Relaxed surfaces of BaGeAs8O12F6 (P2/m)

Miller indices refer to the conventional cell with roughly a = 5.3 Å, b = 10.3 Å, c = 9.1 Å, beta = 90.3°. A slab's termination, or an adsorbate's site, needn't be the most stable one. Unless it was free, the lattice is the bulk crystal's, which may come from another functional.

A (001) slab (16 As, 2 Ba, 12 F, 2 Ge and 24 O atoms), relaxed in r2SCAN with the first 34 atoms held:
56
Lattice="5.3393 0 0 0 10.1471 0 0 0 33.9854" pbc="T T F"
Ba 0 0 12.446
O 2.67 1.585 12.446
F 0 3.201 12.446
Ge 0 5.074 12.446
F 0 6.946 12.446
O 2.67 8.562 12.446
F 1.453 5.074 13.459
F 4.346 5.074 13.928
As 2.707 2.543 13.992
As 2.707 7.604 13.992
O 4.076 1.547 14.648
O 4.076 8.6 14.648
O 1.35 1.547 14.674
O 1.35 8.601 14.674
As 0.039 2.485 15.479
As 0.039 7.662 15.479
O 0.019 1.534 16.993
O 0.019 8.613 16.993
As 5.338 2.485 18.507
As 5.338 7.662 18.507
O 1.301 1.547 19.337
O 4.027 1.547 19.311
O 1.301 8.6 19.337
O 4.027 8.601 19.311
As 2.67 2.543 19.993
As 2.67 7.604 19.993
F 1.031 5.074 20.057
F 3.923 5.074 20.526
Ba 0.037 0 21.539
O 2.707 1.585 21.539
F 0.037 3.201 21.539
Ge 0.037 5.074 21.539
F 0.037 6.946 21.539
O 2.707 8.562 21.539
O 5.326 -0.001 8.44
As 5.33 1.662 9.091
As 5.332 8.483 9.09
O 1.301 1.412 10.286
O 4.011 1.423 10.278
O 1.304 8.734 10.284
O 4.014 8.719 10.278
As 2.652 2.487 10.868
F 0.965 5.073 10.942
As 2.653 7.659 10.868
F 3.86 5.073 11.456
F 1.517 5.074 22.529
F 4.411 5.074 23.043
As 2.723 2.488 23.117
As 2.724 7.66 23.118
O 1.362 1.428 23.707
O 4.073 1.413 23.701
O 1.365 8.724 23.708
O 4.076 8.735 23.699
As 0.045 1.664 24.895
As 0.047 8.485 24.894
O 0.05 0.001 25.545

A (001) slab (16 As, 2 Ba, 12 F, 2 Ge and 24 O atoms), relaxed in r2SCAN with the first 27 atoms held:
56
Lattice="5.3393 0 0 0 10.1471 0 0 0 32.4713" pbc="T T F"
F 4.346 5.074 12.414
As 2.707 2.543 12.478
As 2.707 7.604 12.478
O 4.076 1.547 13.134
O 4.076 8.6 13.134
O 1.35 1.547 13.16
O 1.35 8.601 13.16
As 0.039 2.485 13.964
As 0.039 7.662 13.964
O 0.019 1.534 15.479
O 0.019 8.613 15.479
As 5.338 2.485 16.993
As 5.338 7.662 16.993
O 1.301 1.547 17.823
O 4.027 1.547 17.797
O 1.301 8.6 17.823
O 4.027 8.601 17.797
As 2.67 2.543 18.479
F 1.031 5.074 18.543
As 2.67 7.604 18.479
F 3.923 5.074 19.012
Ba 0.037 0 20.025
O 2.707 1.585 20.025
F 0.037 3.201 20.025
Ge 0.037 5.074 20.025
F 0.037 6.946 20.025
O 2.707 8.562 20.025
As 5.32 1.342 7.598
As 5.32 8.805 7.598
O 1.293 1.341 8.81
O 3.977 1.345 8.772
O 1.293 8.806 8.81
O 3.977 8.802 8.772
As 2.64 2.458 9.308
As 2.64 7.69 9.308
F 0.865 5.074 9.359
F 3.767 5.074 9.957
O 2.666 1.625 10.921
F 5.287 3.201 10.924
Ge 5.284 5.074 10.884
F 5.287 6.946 10.924
O 2.666 8.522 10.921
Ba 0.007 0 11.077
F 1.441 5.074 11.843
F 1.514 5.074 21.017
F 4.411 5.074 21.528
As 2.722 2.478 21.602
As 2.722 7.669 21.602
O 1.354 1.425 22.198
O 4.083 1.415 22.192
O 1.354 8.722 22.198
O 4.083 8.732 22.192
As 0.045 1.992 23.286
As 0.045 8.155 23.286
O 0.046 0.748 24.546
O 0.046 9.399 24.546
